Relaxed structures: amorphous Ge23Sb11Se66

A learned potential made each cell by melting and quenching, and DFT then relaxed it at 0 K.

A cell of the glass, with its volume free (Ge23Sb10Se65), relaxed in r2SCAN+rVV10:
98
Lattice="14.4903 0 0 0 14.4903 0 0 0 14.4903" pbc="T T T"
Se 6.205 6.385 0.165
Se 13.634 6.452 0.263
Se 0.548 14.027 0.25
Se 9.418 8.81 0.362
Se 1.035 10.072 0.584
Se 4.586 2.759 0.739
Se 9.437 4.757 1.17
Ge 8.346 6.821 1.192
Se 5.567 13.488 1.25
Se 4.757 9.684 1.496
Se 9.3 12.983 1.476
Sb 2.626 1.657 2.084
Se 12.58 3.573 2.176
Ge 5.44 7.53 2.17
Se 12.507 11.088 2.321
Se 1.796 4.102 2.445
Ge 7.461 14.011 2.626
Se 7.987 1.802 3.011
Ge 10.943 5.021 3.055
Se 11.668 7.295 3.062
Ge 10.484 11.998 3.273
Se 7.471 7.306 3.375
Se 9.063 10.134 3.639
Ge 14.363 3.633 3.743
Se 3.814 6.759 3.711
Se 0.832 9.046 4.111
Se 3.942 1.13 4.214
Ge 13.514 10.577 4.394
Se 14.28 1.437 4.583
Ge 10.473 8.544 4.719
Se 6.938 13.398 4.881
Se 10.032 3.939 4.955
Se 10.839 13.459 5.073
Ge 7.556 1.199 5.254
Se 13.946 5.398 5.289
Se 14.381 12.591 5.272
Se 3.144 11.682 5.745
Sb 5.323 7.186 5.804
Se 6.462 9.596 5.796
Sb 1.981 1.037 5.991
Se 12.139 9.558 6.073
Se 6.083 2.834 6.21
Ge 1.655 9.893 6.157
Se 9.213 7.445 6.377
Se 2.461 3.511 6.731
Se 9.304 1.384 6.898
Sb 10.766 5.416 6.977
Ge 4.628 10.372 7.013
Sb 10.094 11.826 7.011
Ge 0.389 4.492 7.287
Se 3.28 8.293 7.254
Ge 14.122 12.42 7.679
Ge 7.757 2.878 7.916
Se 0.26 10.075 8.056
Se 8.126 13.249 8.313
Se 11.923 12.909 8.505
Se 4.816 5.26 8.603
Se 1.084 13.836 8.638
Se 13.381 3.277 8.701
Se 8.85 4.819 8.695
Se 0.611 6.417 8.665
Se 8.752 9.596 9.238
Se 4.861 11.254 9.165
Ge 7.218 11.419 9.421
Se 2.884 1.974 9.737
Se 6.725 1.901 9.851
Ge 4.822 3.356 10.02
Ge 13.876 5.078 10.23
Se 9.901 1.134 10.596
Se 6.256 7.719 10.611
Sb 3.995 6.478 10.809
Se 12.238 10.006 10.756
Se 11.812 5.91 10.976
Se 13.746 0.996 11.247
Ge 10.016 10.118 11.209
Se 0.456 8.112 11.682
Se 1.201 12.098 11.697
Se 6.922 11.721 11.831
Se 0.919 4.346 11.924
Se 2.658 1.391 11.993
Se 4.824 4.373 12.138
Ge 11.601 0.861 12.207
Sb 8.88 2.876 12.228
Se 9.263 12.114 12.277
Se 3.711 9.799 12.354
Se 4.373 14.329 12.402
Sb 12.531 7.903 12.618
Se 9.149 8.185 12.552
Ge 14.137 13.604 12.601
Sb 6.27 9.127 12.784
Ge 0.828 6.344 13.22
Se 11.826 13.147 13.184
Se 11.057 2.596 13.684
Se 7.901 1.102 13.916
Sb 2.299 12.199 14.061
Ge 5.575 0.86 14.241
Se 2.974 6.578 14.318
Ge 2.997 8.958 14.471

A cell of the glass, with its volume free (Ge23Sb12Se67), relaxed in r2SCAN+rVV10:
102
Lattice="14.6273 0 0 0 14.6273 0 0 0 14.6273" pbc="T T T"
Se 11.052 5.727 0.083
Se 5.935 9.433 0.233
Se 2.876 13.114 0.225
Sb 11.58 0.531 0.365
Ge 3.765 0.689 0.369
Sb 5.808 4.613 0.447
Sb 13.617 5.588 0.614
Ge 10.741 8.03 0.71
Se 12.949 8.882 0.656
Se 3.694 6.139 0.83
Se 7.771 6.181 1.038
Se 5.879 0.449 1.451
Se 13.345 3.143 1.625
Se 9.81 1.658 1.949
Se 2.797 2.281 1.88
Se 7.789 12.009 2.01
Ge 1.923 9.505 2.055
Se 11.533 11.89 2.511
Ge 13.012 10.073 2.728
Se 0.436 11.236 2.714
Se 9.656 8.415 2.834
Se 1.143 7.451 2.917
Se 4.04 10.03 2.907
Ge 4.911 2.018 2.984
Ge 11.373 3.107 2.985
Se 6.066 4.061 3.018
Ge 9.505 10.779 3.052
Se 10.343 5.217 3.345
Sb 0.252 0.18 3.637
Se 2.58 13.582 3.602
Sb 7.654 13.151 4.383
Se 12.673 8.851 4.759
Se 12.583 2.489 4.949
Ge 0.322 8.206 5.017
Ge 3.662 9.298 5.133
Se 5.109 1.335 5.285
Se 4.059 6.976 5.3
Se 8.983 11.13 5.34
Se 5.298 12.487 5.349
Se 1.226 1.876 5.375
Se 13.801 13.178 5.374
Ge 2.987 0.275 5.477
Ge 9.649 5.056 5.598
Se 7.715 6.391 5.771
Se 8.902 2.86 6.149
Se 1.574 9.934 6.056
Se 0.261 6.164 6.224
Se 5.51 10.315 6.223
Ge 11.027 1.984 6.672
Se 11.357 6.076 6.91
Ge 2.528 6.304 6.969
Se 10.899 14.308 7.084
Se 3.299 4.11 7.334
Se 2.612 13.53 7.394
Sb 0.051 14.258 7.546
Se 7.518 13.763 7.707
Ge 7.982 7.036 8.057
Sb 12.117 11.183 8.209
Se 5.908 7.95 8.655
Se 9.467 8.72 8.654
Se 11.811 2.824 8.761
Se 4.241 0.887 8.911
Ge 10.824 4.96 8.922
Se 14.36 12.028 8.944
Se 2.592 7.575 8.966
Sb 7.219 10.253 9.061
Sb 9.361 0.017 9.288
Se 8.414 4.923 9.268
Ge 5.813 13.78 9.401
Se 12.301 9.021 9.699
Se 4.678 11.73 9.721
Sb 3.725 4.366 9.901
Se 5.605 2.597 9.951
Sb 0.404 6.669 10.079
Se 10.165 12.21 10.062
Se 1.571 2.843 10.179
Se 11.575 5.808 10.948
Se 14.354 9.015 10.905
Se 12.355 0.466 11.205
Se 1.739 13.803 11.216
Se 7.027 14.142 11.367
Se 7.432 10.235 11.596
Ge 9.25 5.334 11.844
Se 4.418 7.814 11.891
Ge 2.095 1.422 11.972
Ge 11.272 13.169 12.033
Ge 5.717 11.95 12.094
Se 9.212 2.874 12.218
Se 6.457 6.601 12.192
Se 12.803 11.393 12.345
Se 1.588 6.121 12.358
Sb 11.676 2.446 12.781
Se 4.26 1.726 12.901
Se 14.522 4.567 13.007
Ge 1.014 13.66 13.463
Se 9.508 9.026 13.583
Se 0.546 1.361 13.82
Se 9.818 13.552 13.841
Ge 7.464 7.856 14.008
Ge 4.067 8.107 14.218
Se 13.961 12.137 14.222
Se 2.091 9.437 14.324

A cell of the glass, with its volume free (Ge23Sb10Se65), relaxed in r2SCAN+rVV10:
98
Lattice="14.3304 0 0 0 14.3304 0 0 0 14.3304" pbc="T T T"
Ge 9.526 5.251 0.175
Se 1.411 14.019 0.206
Se 9.597 14.064 0.347
Se 5.323 12.185 0.587
Se 5.837 8.05 0.976
Sb 12.583 9.521 1.117
Se 7.013 6.016 1.221
Ge 10.401 11.982 1.245
Se 12.997 1.138 1.308
Se 11.207 4.787 1.671
Se 4.233 1.667 1.79
Sb 6.567 0.618 2.1
Ge 1.961 6.759 2.063
Se 3.406 4.893 2.208
Se 12.561 11.948 2.163
Sb 10.926 2.236 2.422
Se 2.679 8.83 2.941
Se 8.769 11.488 2.941
Se 11.313 8.174 3.006
Se 2.314 12.661 3.079
Se 1.052 2.199 3.163
Se 0.046 5.926 3.151
Se 7.633 2.524 3.609
Sb 3.289 0.595 4.015
Ge 9.896 9.712 4.075
Sb 1.9 4.442 4.28
Se 5.866 13.621 4.276
Se 12.021 3.096 4.651
Se 8.204 8.173 4.787
Se 4.941 6.487 4.885
Ge 13.886 1.693 5.013
Ge 3.363 8.253 5.123
Ge 2.502 11.683 5.242
Se 13.616 13.7 5.154
Se 0.422 10.654 5.597
Se 9.803 14.101 5.565
Se 4.385 10.321 5.662
Sb 6.914 1.279 5.754
Se 11.259 10.469 5.879
Se 4.846 2.921 5.961
Se 1.852 7.295 6.657
Se 7.688 5.092 6.791
Se 7.551 11.366 6.803
Ge 9.806 12.063 6.814
Se 2.884 13.383 6.867
Ge 7.804 9.021 6.969
Se 0.709 2.095 7.067
Se 11.63 5.881 7.08
Ge 5.636 6.324 7.155
Ge 0.545 14.005 7.162
Se 9.6 1.289 7.385
Sb 0.647 9.311 7.816
Se 11.775 1.832 7.931
Ge 9.447 6.08 8.061
Se 5.775 8.455 8.076
Ge 4.911 3.168 8.326
Se 4.075 5.334 8.648
Se 9.317 8.396 8.659
Se 2.76 10.317 8.965
Se 14.079 12.81 8.966
Se 6.42 13.376 9.072
Se 10.41 12.145 9.178
Se 7.046 2.866 9.363
Ge 12.014 5.688 9.451
Se 3.681 1.561 9.561
Se 13.884 4.341 9.954
Se 9.906 4.745 9.968
Sb 12.003 0.132 10.116
Se 12.131 7.996 10.136
Ge 5.892 1.017 10.281
Ge 8.462 13.112 10.317
Se 1.438 6.95 10.608
Se 9.384 0.783 11.004
Se 0.593 1.251 11.009
Ge 2.26 9.148 10.959
Se 3.691 12.611 11.623
Ge 13.812 7.787 11.78
Se 7.808 6.937 11.905
Ge 13.799 3.061 12.006
Se 0.303 10.066 12.021
Se 7.721 11.565 12.005
Se 4.4 9.138 12.082
Se 11.525 2.46 12.447
Se 12.545 12.924 12.512
Se 6.184 0.857 12.638
Ge 5.821 12.823 12.704
Se 4.504 5.157 12.863
Se 10.151 6.796 12.86
Sb 2.359 1.537 12.963
Ge 6.803 5.33 13.23
Se 12.981 6.642 13.625
Ge 11.765 0.341 13.746
Se 8.194 3.431 13.692
Se 0.954 3.638 13.748
Ge 4.145 7.398 13.672
Sb 2.811 11.917 14.013
Se 10.463 10.145 14.075
Se 1.814 7.43 14.151

A cell of the glass, with its volume free (Ge23Sb12Se67), relaxed in r2SCAN+rVV10:
102
Lattice="14.6643 0 0 0 14.6643 0 0 0 14.6643" pbc="T T T"
Se 3.91 1.955 0.321
Se 1.457 13.146 0.538
Se 9.305 5.647 0.764
Se 6.95 8.378 0.876
Se 10.298 14.546 0.909
Ge 6.981 5.999 0.983
Ge 4.684 9.043 1.142
Se 12.897 11.725 1.053
Se 13.818 2.21 1.303
Sb 3.564 14.368 1.614
Se 12.669 6.189 1.746
Se 3.186 7.299 1.667
Se 8.26 2.661 1.936
Se 6.819 13.454 2.123
Ge 11.41 12.995 2.326
Se 0.914 9.956 2.402
Ge 8.558 0.396 2.454
Se 2.042 4.401 2.496
Sb 10.375 7.19 2.567
Ge 0.132 12.294 2.675
Se 4.753 10.658 2.886
Se 5.773 5.369 2.955
Ge 0.463 2.831 3.185
Se 9.998 11.375 3.276
Ge 6.753 3.325 3.648
Se 5.242 1.482 3.86
Ge 2.628 10.256 3.947
Se 12.442 14.408 3.927
Ge 12.816 5.536 4.017
Se 1.707 1.017 4.154
Se 10.54 5.612 4.623
Se 3.043 4.744 4.73
Se 8.862 0.276 4.771
Se 14.241 7.247 4.762
Se 13.605 3.419 4.868
Se 7.487 7.644 4.91
Se 2.649 12.392 5.039
Ge 3.462 2.417 5.115
Ge 9.087 12.598 5.089
Se 13.675 10.887 5.48
Se 7.104 11.346 5.473
Se 2.653 8.561 5.634
Se 7.738 3.603 5.772
Ge 12.57 12.971 5.819
Ge 6.896 5.76 6.329
Ge 0.809 12.069 6.546
Se 10.968 8.94 6.595
Se 4.645 5.705 6.949
Ge 8.652 8.375 6.873
Se 10.519 12.597 6.979
Sb 0.384 6.337 7.08
Se 14.25 14.019 7.147
Se 3.678 2.282 7.484
Se 12.548 5.326 7.5
Se 7.657 10.473 7.623
Sb 3.683 9.87 7.685
Se 3.598 14.588 7.862
Se 8.373 6.377 8.155
Ge 12.064 7.616 8.189
Se 14.252 8.436 8.454
Se 9.918 3.203 8.59
Se 1.676 11.287 8.575
Se 7.526 0.254 8.751
Se 13.472 1.919 9.086
Sb 11.058 0.937 9.163
Sb 5.489 7.219 9.436
Se 2.997 8.156 9.494
Ge 5.404 14.483 9.492
Se 11.958 11.259 9.836
Se 0.694 4.787 9.937
Sb 12.785 4.193 10.018
Se 5.454 4.706 10.192
Se 10.913 7.297 10.223
Se 8.333 9.869 10.479
Se 5.429 12.292 10.506
Sb 8.367 2.669 10.67
Ge 10.655 9.577 10.87
Se 4.237 1.341 11.036
Sb 7.991 12.469 10.979
Se 10.453 1.369 11.658
Se 14.531 8.392 11.736
Ge 0.458 6.097 11.886
Se 8.946 4.882 11.994
Se 6.121 7.777 11.979
Ge 6.664 5.522 12.08
Se 14.448 12.573 12.086
Sb 11.916 12.241 12.267
Se 0.768 1.461 12.498
Se 2.647 6.05 12.787
Se 11.298 9.829 13.129
Ge 4.941 0.796 13.179
Se 13.53 4.897 13.21
Se 7.325 0.699 13.295
Se 7.958 11.481 13.492
Se 3.703 9.801 13.776
Se 4.517 13.172 13.934
Sb 14.17 14.404 13.925
Se 5.739 4.697 14.115
Se 14.659 8.574 14.097
Sb 0.765 3.386 14.246
Ge 2.286 7.941 14.209
Ge 6.912 13.301 14.424

A cell of the glass, with its volume free (Ge23Sb10Se65), relaxed in r2SCAN+rVV10:
98
Lattice="14.6126 0 0 0 14.6126 0 0 0 14.6126" pbc="T T T"
Se 3.054 3.044 0.401
Ge 3.259 8.883 0.551
Se 10.482 14.257 0.57
Se 8.927 10.565 0.693
Ge 8.71 5.01 0.79
Se 10.057 6.972 1.116
Se 10.341 3.36 1.223
Se 13.381 7.458 1.207
Se 14.526 13.952 1.189
Se 1.543 10.316 1.304
Se 4.376 13.955 1.282
Ge 4.711 1.667 1.403
Sb 6.735 7.73 1.7
Se 6.996 5.223 2.396
Sb 6.64 13.084 2.366
Se 4.277 7.894 2.469
Ge 0.195 8.765 2.466
Se 7.952 0.706 2.717
Sb 9.875 9.644 2.986
Se 4.725 2.466 3.649
Se 9.885 12.218 3.58
Se 7.488 9.054 3.83
Se 1.229 7.271 4.003
Se 12.711 0.647 4.114
Se 13.838 10.273 4.079
Ge 6.368 0.982 4.477
Se 10.102 3.326 4.902
Se 5.871 13.296 4.854
Se 2.951 10.573 5.106
Ge 1.005 9.231 5.286
Se 1.48 2.452 5.438
Ge 11.262 1.464 5.8
Se 4.427 6.884 5.786
Ge 14.307 0.999 5.869
Ge 10.309 12.495 5.879
Se 7.972 6.113 6.123
Sb 3.009 0.499 6.293
Se 0.881 13.617 6.352
Se 9.512 0.009 6.523
Ge 4.164 9.133 6.498
Se 10.065 9.145 6.472
Se 6.957 1.756 6.647
Se 12.566 12.243 6.597
Ge 9.757 4.7 6.797
Se 6.194 10.132 7.113
Se 5.266 3.337 7.18
Se 11.885 5.657 7.206
Sb 12.499 9.73 7.225
Se 9.133 11.076 7.39
Se 12.814 1.789 7.555
Se 0.503 8.796 7.592
Ge 6.869 4.979 7.896
Ge 3.878 6.46 8.088
Se 3.132 12.103 8.241
Se 2.442 4.712 8.442
Se 2.892 8.68 8.542
Se 8.762 3.835 8.815
Se 3.232 1.188 8.858
Ge 5.33 11.495 8.89
Se 6.971 13.165 8.953
Se 5.846 6.461 9.438
Ge 11.629 5.912 9.559
Se 12.5 10.232 9.769
Se 9.684 7.225 9.882
Ge 2.641 13.779 9.854
Se 13.79 6.659 10.21
Se 0.318 13.671 10.287
Se 0.724 2.915 10.595
Se 11.556 3.855 10.739
Ge 10.663 9.174 10.787
Se 5.25 10.022 10.76
Ge 2.569 4.58 10.976
Se 8.672 10.408 11.048
Se 9.677 14.427 10.956
Sb 7.063 14.563 11.207
Se 4.418 2.867 11.292
Ge 13.807 4.5 11.314
Se 3.919 13.583 11.902
Se 1.568 10.483 12.003
Ge 3.817 11.182 12.24
Ge 0.493 12.602 12.392
Sb 9.633 12.36 12.594
Se 11.511 8.748 12.94
Se 12.884 12.155 13.04
Se 12.718 1.611 13.114
Se 7.901 5.133 13.099
Se 7.176 12.938 13.235
Ge 4.846 3.533 13.494
Se 5.697 5.83 13.47
Sb 14.533 7.502 13.455
Se 14.024 4.979 13.625
Sb 10.166 1.821 13.715
Se 2.536 7.087 13.815
Sb 9.057 8.428 13.801
Se 1.422 14.14 13.998
Se 4.848 10.452 14.285
Ge 12.693 14.195 14.317
Se 6.542 2.254 14.581

A cell of the glass, with its volume free (Ge23Sb12Se67), relaxed in r2SCAN+rVV10:
102
Lattice="14.7771 0 0 0 14.7771 0 0 0 14.7771" pbc="T T T"
Sb 0.547 2.913 0.097
Se 14.606 0.387 0.252
Sb 11.369 7.611 0.344
Se 13.346 9.466 0.319
Sb 2.218 14.08 0.283
Se 9.873 9.763 0.409
Sb 7.541 12.567 0.406
Se 4.154 4.291 0.827
Se 3.577 7.945 1.043
Ge 1.339 7.114 1.182
Se 7.477 2.882 1.335
Se 13.284 4.007 1.342
Se 5.299 11.488 1.282
Ge 6.527 0.696 1.532
Se 11.704 12.944 1.538
Ge 11.559 10.648 1.839
Se 14.613 8.697 2.14
Ge 4.39 6.089 2.338
Se 8.003 13.947 2.566
Se 4.602 1.211 2.798
Se 1.104 5.382 2.831
Se 11.732 1.263 3.077
Se 6.6 6.493 3.098
Se 2.284 12.675 3.125
Se 1.035 1.428 3.171
Se 9.82 6.819 3.427
Ge 5.834 11.017 3.512
Sb 13.618 2.906 3.729
Se 8.042 10.177 3.661
Se 11.831 9.918 3.972
Sb 12.445 13.727 3.95
Ge 3.853 14.046 4.036
Se 2.973 5.859 4.217
Se 4.27 9.383 4.275
Sb 9.22 4.547 4.589
Sb 12.125 6.933 4.602
Ge 5.962 7.859 4.981
Se 5.644 12.815 5.145
Se 10.221 13.567 5.268
Ge 1.493 1.627 5.457
Se 11.625 4.426 5.502
Se 7.75 9.197 5.765
Se 5.817 3.017 6.014
Se 3.344 0.324 6.119
Se 14.249 0.909 6.546
Se 1.777 3.669 6.691
Se 0.146 6.718 6.724
Se 4.848 6.794 6.76
Se 11.263 8.063 6.82
Se 8.596 5.636 6.879
Sb 3.558 11.318 6.923
Sb 11.024 11.922 7.102
Ge 6.358 5 7.185
Se 14.148 10.61 7.223
Ge 13.443 8.371 7.64
Ge 0.181 2.569 8.089
Se 8.594 11.987 8.09
Sb 5.97 2.005 8.416
Se 2.026 12.939 8.42
Se 8.584 1.781 8.512
Se 2.366 9.177 8.588
Se 12.101 13.823 8.559
Se 5.466 11.157 8.712
Se 13.205 3.959 8.905
Ge 14.617 5.844 8.946
Ge 0.857 11.03 9.031
Se 8.707 8.109 9.324
Se 5.777 4.398 9.411
Ge 9.035 10.413 9.793
Se 1.188 1.382 9.858
Se 13.556 7.725 9.917
Se 1.866 5.287 10.035
Se 9.663 5.112 10.148
Ge 4.155 9.76 10.097
Se 11.334 10.479 10.371
Ge 9.135 2.814 10.552
Se 5.054 7.609 10.558
Ge 11.403 12.85 10.565
Se 11.278 2.108 11.197
Ge 7.239 8.256 11.19
Se 14.736 11.097 11.197
Ge 1.287 3.292 11.274
Se 9.247 13.637 11.297
Se 7.531 10.581 11.653
Se 7.435 2.556 12.205
Se 3.565 10.272 12.314
Se 2.597 14.141 12.293
Ge 9.695 5.842 12.399
Ge 1.869 11.954 12.408
Se 12.726 13.642 12.377
Ge 10.777 0.204 12.502
Se 11.464 7.407 12.545
Se 3.242 3.104 12.585
Se 14.103 3.346 12.577
Se 7.608 6.807 13.036
Sb 3.441 5.642 13.504
Se 0.848 6.254 13.843
Ge 8.78 2.59 14.16
Se 10.321 4.405 14.171
Se 6.154 14.523 14.17
Se 10.107 0.704 14.691
Se 1.293 11.673 14.685
